Relaxed crystal structures

Zr5C4 (I4/m), relaxed in PBEsol:
{"group": "I4/m", "cell": {"a": 7.41, "c": 4.657}, "sites": [["Zr", "8h", 0.1886, 0.3909, 0], ["Zr", "2a", 0, 0, 0], ["C", "8h", 0.0976, 0.7023, 0]]}
